Relaxed structures: amorphous Al0.7La0.3O0.91N0.39 on GaN

The learned potential PET-MAD made the insulator by melting and quenching. DFT then relaxed each cell, the stacks only partly.

A periodic stack with two interfaces, and hydrogen caps where the channel is cut (Al37Ga120H18La16N143O54), relaxed in r2SCAN:
388
Lattice="9.5674 5.5237 0 -9.5674 5.5237 0 0 0 47.4356" pbc="T T T"
Ga 1.585 2.79 0.002
Ga -3.144 5.559 0.015
Ga -1.479 8.338 0.133
Ga 3.205 5.562 0.229
Ga -4.819 8.243 0.41
N 0.014 1.863 0.646
N -7.908 4.596 0.624
N -4.734 4.636 0.622
N -1.572 4.581 0.6
N 1.599 4.646 0.599
N 4.798 4.604 0.622
N 6.416 7.329 0.605
N 3.145 1.859 0.732
N 8.025 4.65 0.653
N 0.063 7.343 0.684
N -3.144 7.427 0.682
N 3.282 7.381 0.65
Ga -3.179 1.845 2.546
Ga -7.967 4.604 2.544
Ga -0.012 1.837 2.568
Ga -4.786 4.609 2.56
Ga -1.589 4.587 2.552
Ga 1.577 4.602 2.596
Ga 4.798 4.623 2.644
Ga 7.987 4.623 2.586
Ga 0.021 7.356 2.597
Ga 3.198 7.394 2.605
Ga 3.155 1.822 2.652
Ga -3.163 7.358 2.651
N 0 0 3.237
N -4.784 2.762 3.237
N -1.595 2.762 3.237
N 1.595 2.762 3.237
N 4.784 2.762 3.237
N -6.378 5.524 3.237
N -3.189 5.524 3.237
N 0 5.524 3.237
N 3.189 5.524 3.237
N 6.378 5.524 3.237
N -1.595 8.286 3.237
N 1.595 8.286 3.237
Ga 0 0 5.194
Ga -4.784 2.762 5.194
Ga -1.595 2.762 5.194
Ga 1.595 2.762 5.194
Ga 4.784 2.762 5.194
Ga -6.378 5.524 5.194
Ga -3.189 5.524 5.194
Ga 0 5.524 5.194
Ga 3.189 5.524 5.194
Ga 6.378 5.524 5.194
Ga -1.595 8.286 5.194
Ga 1.595 8.286 5.194
N -3.189 1.841 5.835
N 0 1.841 5.835
N 3.189 1.841 5.835
N -7.973 4.603 5.835
N -4.784 4.603 5.835
N -1.595 4.603 5.835
N 1.595 4.603 5.835
N 4.784 4.603 5.835
N 7.973 4.603 5.835
N -3.189 7.365 5.835
N 0 7.365 5.835
N 3.189 7.365 5.835
Ga -3.189 1.841 7.791
Ga 0 1.841 7.791
Ga 3.189 1.841 7.791
Ga -7.973 4.603 7.791
Ga -4.784 4.603 7.791
Ga -1.595 4.603 7.791
Ga 1.595 4.603 7.791
Ga 4.784 4.603 7.791
Ga 7.973 4.603 7.791
Ga -3.189 7.365 7.791
Ga 0 7.365 7.791
Ga 3.189 7.365 7.791
N 0 0 8.432
N -4.784 2.762 8.432
N -1.595 2.762 8.432
N 1.595 2.762 8.432
N 4.784 2.762 8.432
N -6.378 5.524 8.432
N -3.189 5.524 8.432
N 0 5.524 8.432
N 3.189 5.524 8.432
N 6.378 5.524 8.432
N -1.595 8.286 8.432
N 1.595 8.286 8.432
Ga 0 0 10.389
Ga -4.784 2.762 10.389
Ga -1.595 2.762 10.389
Ga 1.595 2.762 10.389
Ga 4.784 2.762 10.389
Ga -6.378 5.524 10.389
Ga -3.189 5.524 10.389
Ga 0 5.524 10.389
Ga 3.189 5.524 10.389
Ga 6.378 5.524 10.389
Ga -1.595 8.286 10.389
Ga 1.595 8.286 10.389
N -3.189 1.841 11.029
N 0 1.841 11.029
N 3.189 1.841 11.029
N -7.973 4.603 11.029
N -4.784 4.603 11.029
N -1.595 4.603 11.029
N 1.595 4.603 11.029
N 4.784 4.603 11.029
N 7.973 4.603 11.029
N -3.189 7.365 11.029
N 0 7.365 11.029
N 3.189 7.365 11.029
H -3.189 1.841 12.049
H 0 1.841 12.049
H 3.189 1.841 12.049
H -7.973 4.603 12.049
H -1.595 4.603 12.049
H 4.784 4.603 12.049
H -3.189 7.365 12.049
H 0 7.365 12.049
H 3.189 7.365 12.049
H -3.189 1.841 16.009
H 0 1.841 16.009
H 3.189 1.841 16.009
H -7.973 4.603 16.009
H -1.595 4.603 16.009
H 4.784 4.603 16.009
H -3.189 7.365 16.009
H 0 7.365 16.009
H 3.189 7.365 16.009
N -3.189 1.841 17.029
N 0 1.841 17.029
N 3.189 1.841 17.029
N -7.973 4.603 17.029
N -4.784 4.603 17.029
N -1.595 4.603 17.029
N 1.595 4.603 17.029
N 4.784 4.603 17.029
N 7.973 4.603 17.029
N -3.189 7.365 17.029
N 0 7.365 17.029
N 3.189 7.365 17.029
Ga 0 0 17.669
Ga -4.784 2.762 17.669
Ga -1.595 2.762 17.669
Ga 1.595 2.762 17.669
Ga 4.784 2.762 17.669
Ga -6.378 5.524 17.669
Ga -3.189 5.524 17.669
Ga 0 5.524 17.669
Ga 3.189 5.524 17.669
Ga 6.378 5.524 17.669
Ga -1.595 8.286 17.669
Ga 1.595 8.286 17.669
N 0 0 19.626
N -4.784 2.762 19.626
N -1.595 2.762 19.626
N 1.595 2.762 19.626
N 4.784 2.762 19.626
N -6.378 5.524 19.626
N -3.189 5.524 19.626
N 0 5.524 19.626
N 3.189 5.524 19.626
N 6.378 5.524 19.626
N -1.595 8.286 19.626
N 1.595 8.286 19.626
Ga -3.189 1.841 20.266
Ga 0 1.841 20.266
Ga 3.189 1.841 20.266
Ga -7.973 4.603 20.266
Ga -4.784 4.603 20.266
Ga -1.595 4.603 20.266
Ga 1.595 4.603 20.266
Ga 4.784 4.603 20.266
Ga 7.973 4.603 20.266
Ga -3.189 7.365 20.266
Ga 0 7.365 20.266
Ga 3.189 7.365 20.266
N -3.189 1.841 22.223
N 0 1.841 22.223
N 3.189 1.841 22.223
N -7.973 4.603 22.223
N -4.784 4.603 22.223
N -1.595 4.603 22.223
N 1.595 4.603 22.223
N 4.784 4.603 22.223
N 7.973 4.603 22.223
N -3.189 7.365 22.223
N 0 7.365 22.223
N 3.189 7.365 22.223
Ga 0 0 22.863
Ga -4.784 2.762 22.863
Ga -1.595 2.762 22.863
Ga 1.595 2.762 22.863
Ga 4.784 2.762 22.863
Ga -6.378 5.524 22.863
Ga -3.189 5.524 22.863
Ga 0 5.524 22.863
Ga 3.189 5.524 22.863
Ga 6.378 5.524 22.863
Ga -1.595 8.286 22.863
Ga 1.595 8.286 22.863
N 0 0 24.82
N -4.784 2.762 24.82
N -1.595 2.762 24.82
N 1.595 2.762 24.82
N 4.784 2.762 24.82
N -6.378 5.524 24.82
N -3.189 5.524 24.82
N 0 5.524 24.82
N 3.189 5.524 24.82
N 6.378 5.524 24.82
N -1.595 8.286 24.82
N 1.595 8.286 24.82
Ga -7.967 4.599 25.446
Ga 4.781 4.604 25.447
Ga -3.19 1.849 25.454
Ga -0.012 1.84 25.467
Ga -4.784 4.609 25.468
Ga -1.599 4.613 25.483
Ga 1.584 4.59 25.485
Ga 7.961 4.602 25.453
Ga -6.374 7.365 25.471
Ga -3.201 7.361 25.451
Ga -0.004 7.354 25.462
Ga 3.191 7.368 25.462
N -0.079 1.791 27.436
N -3.213 1.87 27.399
N 1.563 4.524 27.449
N -4.816 4.607 27.413
N -1.633 4.621 27.423
N 4.76 4.644 27.374
N 7.907 4.592 27.422
N -6.384 7.346 27.41
N -0.03 7.336 27.399
N -3.242 7.363 27.368
N 3.175 7.363 27.435
N 1.583 10.097 27.388
Ga -6.405 5.515 28.041
Ga 3.15 5.496 27.989
Ga 6.335 5.564 28.01
Ga -1.659 8.242 27.968
Ga 1.565 8.252 28.012
Ga -0.04 10.974 28
Ga 1.552 2.641 28.072
Ga -4.803 2.782 28.052
Ga -1.633 2.795 28.052
Ga 4.758 2.798 28.098
Ga -3.241 5.558 28.104
Ga -0.03 5.482 28.163
O 1.503 1.982 29.821
O 0.166 10.444 29.8
O -4.628 3 29.926
O -1.904 2.999 29.921
N 4.939 3.101 29.918
O -6.478 5.29 29.934
O 3.125 5.527 29.884
O 6.093 5.96 29.892
O 1.338 7.936 29.887
O -1.672 8.199 29.855
N -3.312 5.675 30.022
N 0.027 5.327 30.05
Al -0.134 8.802 30.493
Al -3.254 2.057 30.641
Al -1.66 4.733 30.594
Al 4.841 4.842 30.556
Al -8.114 5.905 30.62
Al 1.52 6.29 30.595
Al -3.267 7.536 30.589
Al -4.909 4.686 30.66
La 2.357 3.537 31.402
O -0.006 8.727 32.194
O -1.975 4.672 32.312
N 4.62 4.705 32.319
O 1.817 6.015 32.285
O -3.204 7.77 32.324
O -3.101 2.14 32.406
N -5.032 4.451 32.436
N -8.6 5.849 32.359
O 0.647 3.323 32.924
Al -3.392 3.852 33.015
Al 6.059 3.817 33.067
Al -0.332 10.245 33.06
O 3.003 2.258 33.241
O 7.445 5.019 33.193
Al 1.307 1.756 33.441
La 2.378 8.743 33.517
La -0.151 5.415 33.728
La -4.807 6.479 33.931
Al 6.729 6.586 33.876
La 3.51 4.982 34.355
O 5.065 6.589 34.575
O 0.421 9.707 34.569
O 5.457 3.457 34.696
O -3.414 4.267 34.706
O 1.649 7.022 34.966
O 0.936 1.465 35.108
N -1.855 1.698 35.257
O -6.736 4.858 35.264
O -1.725 6.468 35.368
O 0.448 4.229 35.653
Al -0.287 2.625 35.756
Al -8.525 5.372 35.834
Al -2.885 5.301 36.075
La -0.154 7.997 36.282
N -4.473 6.31 36.382
La -4.146 2.457 36.544
Al -6.026 5.425 36.846
Al 7.995 6.269 36.877
N -0.549 10.323 36.926
La -3.815 8.447 36.984
O -0.367 2.064 37.436
N -2.546 4.14 37.433
N 3.628 3.606 37.456
O -7.683 5.711 37.458
La 1.725 4.888 37.729
O -5.579 4.034 37.874
N 6.715 6.743 38.134
O 3.483 6.828 38.104
O -1.506 6.973 38.382
Al 0.56 10.429 38.424
Al -1.618 2.783 38.471
N 0.996 8.622 38.463
Al 2.79 8.342 38.74
Al -1.979 5.284 38.765
O -0.416 4.398 38.893
Al 3.512 2.595 39.073
Al -4.947 4.741 39.495
O -5.684 6.391 39.486
Al -0.16 7.575 39.457
O 1.942 3.174 39.63
La 5.041 5.7 39.556
O 5.103 3.272 39.699
O 0.96 6.303 39.864
O -9.4 5.514 40.091
N -3.196 4.896 40.171
Al 0.358 3.569 40.279
N 3.447 9.05 40.325
N -1.212 2.583 40.378
Al -1.042 0.917 40.945
O -1.064 8.034 40.868
La -3.559 7.206 41.191
Al -2.721 3.358 41.271
N 3.292 6.034 41.375
Al 1.479 5.91 41.455
N 5.75 7.386 41.497
Al 3.981 7.803 41.567
La -7.271 5.118 41.693
O 0.734 4.339 41.826
O -5.27 6.046 42.415
Al -0.526 8.006 42.528
O 8.185 6.307 42.659
O 5.02 3.864 42.801
Al 3.865 5.12 42.777
O 0.97 6.928 42.839
O -2.395 3.764 43.015
O 3.386 8.571 43.09
N 0.233 9.508 43.212
O 1.219 1.276 43.342
N -2.075 7.317 43.359
Al -0.139 0.15 43.681
La -0.177 3.635 43.944
La 6.249 7.095 44.041
Al 2.376 7.399 44.036
La -4.566 4.829 44.206
O 3.433 5.94 44.229
La -3.675 8.563 44.653
Al -1.467 6.642 44.937
Al 1.84 1.14 45.02
Al 0.335 9.172 45.023
O -1.569 2.518 45.48
N -9.235 5.484 45.504
O -0.255 5.505 45.504
N -6.099 6.076 45.539
N 1.658 8.083 45.537
O 1.525 2.788 45.613
O -4.532 2.874 45.575
O 6.313 5.144 45.552
O -2.984 6.069 45.678
O -1.23 8.309 45.712
Ga -1.571 2.72 47.295
Ga -6.326 5.545 47.312
Ga 6.444 5.509 47.345
Ga 0.069 0.04 47.362
Ga -4.701 2.788 47.365
Ga -0.007 5.55 47.357
Ga 1.691 8.263 47.351

A periodic stack with two interfaces, and hydrogen caps where the channel is cut (Al37Ga120H18La16N143O54), relaxed in r2SCAN:
388
Lattice="9.5674 5.5237 0 -9.5674 5.5237 0 0 0 46.9971" pbc="T T T"
Ga -1.58 8.316 0.022
Ga -4.769 2.756 0.123
Ga -3.189 5.548 0.06
Ga 6.404 5.578 0.124
Ga -4.757 8.298 0.075
Ga 1.589 2.795 0.32
N -0.04 1.897 0.594
N -1.599 4.605 0.625
N 1.581 4.646 0.634
N 4.774 4.645 0.607
N 0.062 7.401 0.565
N 3.176 7.399 0.649
N -3.161 1.887 0.699
N 3.186 1.874 0.684
N -4.78 4.623 0.662
N -7.951 4.668 0.651
N 7.988 4.653 0.699
N -3.172 7.374 0.693
Ga 0.019 7.378 2.537
Ga -0.028 1.833 2.595
Ga -3.181 1.852 2.626
Ga -7.97 4.604 2.566
Ga -4.786 4.609 2.599
Ga -1.594 4.6 2.577
Ga 1.592 4.631 2.612
Ga 4.779 4.612 2.582
Ga -6.367 7.352 2.636
Ga -3.179 7.365 2.615
Ga 3.175 7.375 2.58
Ga -1.586 10.13 2.608
N 0 0 3.237
N -4.784 2.762 3.237
N -1.595 2.762 3.237
N 1.595 2.762 3.237
N 4.784 2.762 3.237
N -6.378 5.524 3.237
N -3.189 5.524 3.237
N 0 5.524 3.237
N 3.189 5.524 3.237
N 6.378 5.524 3.237
N -1.595 8.286 3.237
N 1.595 8.286 3.237
Ga 0 0 5.194
Ga -4.784 2.762 5.194
Ga -1.595 2.762 5.194
Ga 1.595 2.762 5.194
Ga 4.784 2.762 5.194
Ga -6.378 5.524 5.194
Ga -3.189 5.524 5.194
Ga 0 5.524 5.194
Ga 3.189 5.524 5.194
Ga 6.378 5.524 5.194
Ga -1.595 8.286 5.194
Ga 1.595 8.286 5.194
N -3.189 1.841 5.835
N 0 1.841 5.835
N 3.189 1.841 5.835
N -7.973 4.603 5.835
N -4.784 4.603 5.835
N -1.595 4.603 5.835
N 1.595 4.603 5.835
N 4.784 4.603 5.835
N 7.973 4.603 5.835
N -3.189 7.365 5.835
N 0 7.365 5.835
N 3.189 7.365 5.835
Ga -3.189 1.841 7.792
Ga 0 1.841 7.792
Ga 3.189 1.841 7.792
Ga -7.973 4.603 7.792
Ga -4.784 4.603 7.792
Ga -1.595 4.603 7.792
Ga 1.595 4.603 7.792
Ga 4.784 4.603 7.792
Ga 7.973 4.603 7.792
Ga -3.189 7.365 7.792
Ga 0 7.365 7.792
Ga 3.189 7.365 7.792
N 0 0 8.432
N -4.784 2.762 8.432
N -1.595 2.762 8.432
N 1.595 2.762 8.432
N 4.784 2.762 8.432
N -6.378 5.524 8.432
N -3.189 5.524 8.432
N 0 5.524 8.432
N 3.189 5.524 8.432
N 6.378 5.524 8.432
N -1.595 8.286 8.432
N 1.595 8.286 8.432
Ga 0 0 10.389
Ga -4.784 2.762 10.389
Ga -1.595 2.762 10.389
Ga 1.595 2.762 10.389
Ga 4.784 2.762 10.389
Ga -6.378 5.524 10.389
Ga -3.189 5.524 10.389
Ga 0 5.524 10.389
Ga 3.189 5.524 10.389
Ga 6.378 5.524 10.389
Ga -1.595 8.286 10.389
Ga 1.595 8.286 10.389
N -3.189 1.841 11.029
N 0 1.841 11.029
N 3.189 1.841 11.029
N -7.973 4.603 11.029
N -4.784 4.603 11.029
N -1.595 4.603 11.029
N 1.595 4.603 11.029
N 4.784 4.603 11.029
N 7.973 4.603 11.029
N -3.189 7.365 11.029
N 0 7.365 11.029
N 3.189 7.365 11.029
H -3.189 1.841 12.049
H 0 1.841 12.049
H 3.189 1.841 12.049
H -7.973 4.603 12.049
H -1.595 4.603 12.049
H 4.784 4.603 12.049
H -3.189 7.365 12.049
H 0 7.365 12.049
H 3.189 7.365 12.049
H -3.189 1.841 16.009
H 0 1.841 16.009
H 3.189 1.841 16.009
H -7.973 4.603 16.009
H -1.595 4.603 16.009
H 4.784 4.603 16.009
H -3.189 7.365 16.009
H 0 7.365 16.009
H 3.189 7.365 16.009
N -3.189 1.841 17.029
N 0 1.841 17.029
N 3.189 1.841 17.029
N -7.973 4.603 17.029
N -4.784 4.603 17.029
N -1.595 4.603 17.029
N 1.595 4.603 17.029
N 4.784 4.603 17.029
N 7.973 4.603 17.029
N -3.189 7.365 17.029
N 0 7.365 17.029
N 3.189 7.365 17.029
Ga 0 0 17.669
Ga -4.784 2.762 17.669
Ga -1.595 2.762 17.669
Ga 1.595 2.762 17.669
Ga 4.784 2.762 17.669
Ga -6.378 5.524 17.669
Ga -3.189 5.524 17.669
Ga 0 5.524 17.669
Ga 3.189 5.524 17.669
Ga 6.378 5.524 17.669
Ga -1.595 8.286 17.669
Ga 1.595 8.286 17.669
N 0 0 19.626
N -4.784 2.762 19.626
N -1.595 2.762 19.626
N 1.595 2.762 19.626
N 4.784 2.762 19.626
N -6.378 5.524 19.626
N -3.189 5.524 19.626
N 0 5.524 19.626
N 3.189 5.524 19.626
N 6.378 5.524 19.626
N -1.595 8.286 19.626
N 1.595 8.286 19.626
Ga -3.189 1.841 20.266
Ga 0 1.841 20.266
Ga 3.189 1.841 20.266
Ga -7.973 4.603 20.266
Ga -4.784 4.603 20.266
Ga -1.595 4.603 20.266
Ga 1.595 4.603 20.266
Ga 4.784 4.603 20.266
Ga 7.973 4.603 20.266
Ga -3.189 7.365 20.266
Ga 0 7.365 20.266
Ga 3.189 7.365 20.266
N -3.189 1.841 22.223
N 0 1.841 22.223
N 3.189 1.841 22.223
N -7.973 4.603 22.223
N -4.784 4.603 22.223
N -1.595 4.603 22.223
N 1.595 4.603 22.223
N 4.784 4.603 22.223
N 7.973 4.603 22.223
N -3.189 7.365 22.223
N 0 7.365 22.223
N 3.189 7.365 22.223
Ga 0 0 22.863
Ga -4.784 2.762 22.863
Ga -1.595 2.762 22.863
Ga 1.595 2.762 22.863
Ga 4.784 2.762 22.863
Ga -6.378 5.524 22.863
Ga -3.189 5.524 22.863
Ga 0 5.524 22.863
Ga 3.189 5.524 22.863
Ga 6.378 5.524 22.863
Ga -1.595 8.286 22.863
Ga 1.595 8.286 22.863
N 0 0 24.82
N -4.784 2.762 24.82
N -1.595 2.762 24.82
N 1.595 2.762 24.82
N 4.784 2.762 24.82
N -6.378 5.524 24.82
N -3.189 5.524 24.82
N 0 5.524 24.82
N 3.189 5.524 24.82
N 6.378 5.524 24.82
N -1.595 8.286 24.82
N 1.595 8.286 24.82
Ga 4.781 4.604 25.444
Ga -3.193 7.366 25.433
Ga 3.215 7.357 25.43
Ga -3.202 1.849 25.459
Ga 0.003 1.826 25.49
Ga -7.961 4.605 25.484
Ga -4.802 4.593 25.489
Ga -1.587 4.602 25.45
Ga 1.598 4.61 25.481
Ga -6.381 7.352 25.454
Ga -0.012 7.355 25.484
Ga -1.587 10.124 25.468
N 3.28 7.326 27.326
N -4.816 4.573 27.448
N -1.592 4.566 27.386
N 1.608 4.607 27.425
N 4.802 4.594 27.372
N -6.403 7.319 27.369
N -3.221 7.339 27.364
N 6.366 7.361 27.399
N -1.587 10.099 27.44
N 1.632 10.071 27.44
N 0 1.758 27.486
N -0.051 7.338 27.455
Ga -3.209 5.49 27.921
Ga 6.387 5.525 27.95
Ga 1.656 8.186 27.9
Ga -1.597 2.722 27.982
Ga 1.598 2.75 28.024
Ga 4.731 2.748 27.968
Ga -1.67 8.259 28.048
Ga 3.21 5.53 28.066
Ga 0.037 10.925 28.145
Ga -6.378 5.515 28.192
Ga 0.007 5.465 28.159
Ga 4.772 8.271 28.182
O 1.896 7.458 29.559
O 1.776 2.746 29.833
O -3.144 5.578 29.816
O -1.922 2.82 29.85
N 4.727 2.783 29.864
O 3.565 5.432 29.9
O 6.36 5.641 29.879
O -1.998 8.181 29.94
N -0.183 5.245 30.021
O 0.14 10.389 29.958
N -6.452 5.695 30.103
N 4.796 8.173 30.111
Al -1.772 4.522 30.444
Al 4.978 4.538 30.489
Al -3.441 7.272 30.491
Al 3.176 1.934 30.55
Al 6.333 7.353 30.579
Al 3.214 7.417 30.766
Al -7.909 4.889 30.901
La 0.063 7.458 30.916
La 1.54 4.329 31.569
N 2.447 8.924 31.669
La -4.829 4.583 31.854
La 7.939 4.882 31.899
O -4.039 6.768 32.046
O 5.617 4.257 32.091
O -2.253 4.487 32.107
O 2.996 6.324 32.148
O 2.8 2.335 32.265
O 6.691 7.073 32.27
O -8.697 5.26 32.564
O -1 8.413 32.765
O 0.496 6.149 32.932
O 0.203 3.375 33.3
Al 1.903 9.407 33.312
Al -1.288 4.279 33.533
La 4.667 2.741 33.621
Al 2.145 6.474 33.67
Al 6.763 7.127 34.035
Al -0.359 7.382 34.078
La 1.023 1.43 34.266
O 7.809 5.664 34.307
N -6.448 4.682 34.446
O 2.93 5.151 34.55
N 1.419 7.986 34.511
O -2.164 3.142 34.597
O -1.251 5.717 34.666
O 5.253 6.937 34.979
O -4.087 6.492 35.084
O -1.624 8.168 35.252
O 5.626 4.182 35.406
Al 7.407 4.332 35.439
Al 4.382 5.418 35.412
O 2.895 1.759 35.599
Al -5.627 5.804 35.631
Al -2.446 6.637 35.625
Al 2.306 9.096 35.759
O 0.02 1.91 36.52
O 1.077 10.069 36.558
La -1.182 3.935 36.706
Al 5.063 7.49 36.71
O 3.468 8.269 36.815
O 7.861 4.841 37.056
O 4.233 5.869 37.132
N -2.364 5.949 37.295
N -2.787 2.001 37.433
Al -1.17 0.947 37.49
N -5.518 5.395 37.486
La 2.042 1.377 37.904
O 0.394 5.504 37.972
Al -4.018 6.306 37.955
Al 0.2 9.723 38.069
La 5.731 4.614 38.504
Al -1 6.418 38.522
La 2.269 6.88 38.529
N -4.118 7.85 38.839
N 0.013 0.456 38.881
N -0.733 8.257 38.858
O 1.862 9.231 38.945
Al -5.939 4.209 38.97
Al -3.188 2.16 39.22
N 4.675 8.237 39.607
Al -2.41 7.913 39.781
O 2.083 2.963 39.913
O -1.909 3.141 39.926
O 6.536 6.12 39.999
O 3.478 5.631 40.217
N -1.978 6.131 40.152
N -5.762 5.324 40.469
La -0.15 2.04 40.822
Al 2.282 4.47 40.906
La -5.339 7.602 40.952
N -2.967 9.121 40.996
La 0.228 9.358 41.084
La -3.452 4.451 41.203
Al 4.159 7.144 41.18
O 0.779 5.209 41.347
Al -0.81 5.941 41.582
Al 6.837 5.413 41.667
O 8.587 5.803 41.81
N 2.6 8.007 41.786
Al -6.429 4.277 41.877
O 3.138 3.819 42.298
N -0.689 7.575 42.439
O -7.806 5.115 42.631
N 5.58 6.7 42.567
Al -2.423 8.214 42.603
O -1.631 4.75 42.709
O -3.903 7.17 42.943
O -5.04 4.235 43.025
O 7.009 4.349 43.28
La 1.39 6.822 43.616
La 4.583 4.479 43.901
Al 6.188 7.353 44.273
Al -1.728 4.704 44.45
Al -8.002 5.035 44.393
Al -5.806 3.758 44.545
Al -4.582 6.498 44.472
Al 7.981 4.723 44.689
O -2.029 2.972 44.972
N -6.165 5.564 45.047
N 2.005 8.738 44.956
N -0.024 0.045 45.066
O -0.241 5.347 45.131
O 3.004 5.586 45.13
O -3.175 5.564 45.162
O 4.898 8.145 45.248
O 6.575 5.848 45.259
O -4.826 8.081 45.269
O -1.718 8.606 45.27
Ga 1.656 8.401 46.817
Ga 0.019 0.022 46.928
Ga -1.642 2.791 46.889
Ga -6.364 5.57 46.943
Ga -0.024 5.553 46.942
Ga 3.161 5.591 46.943
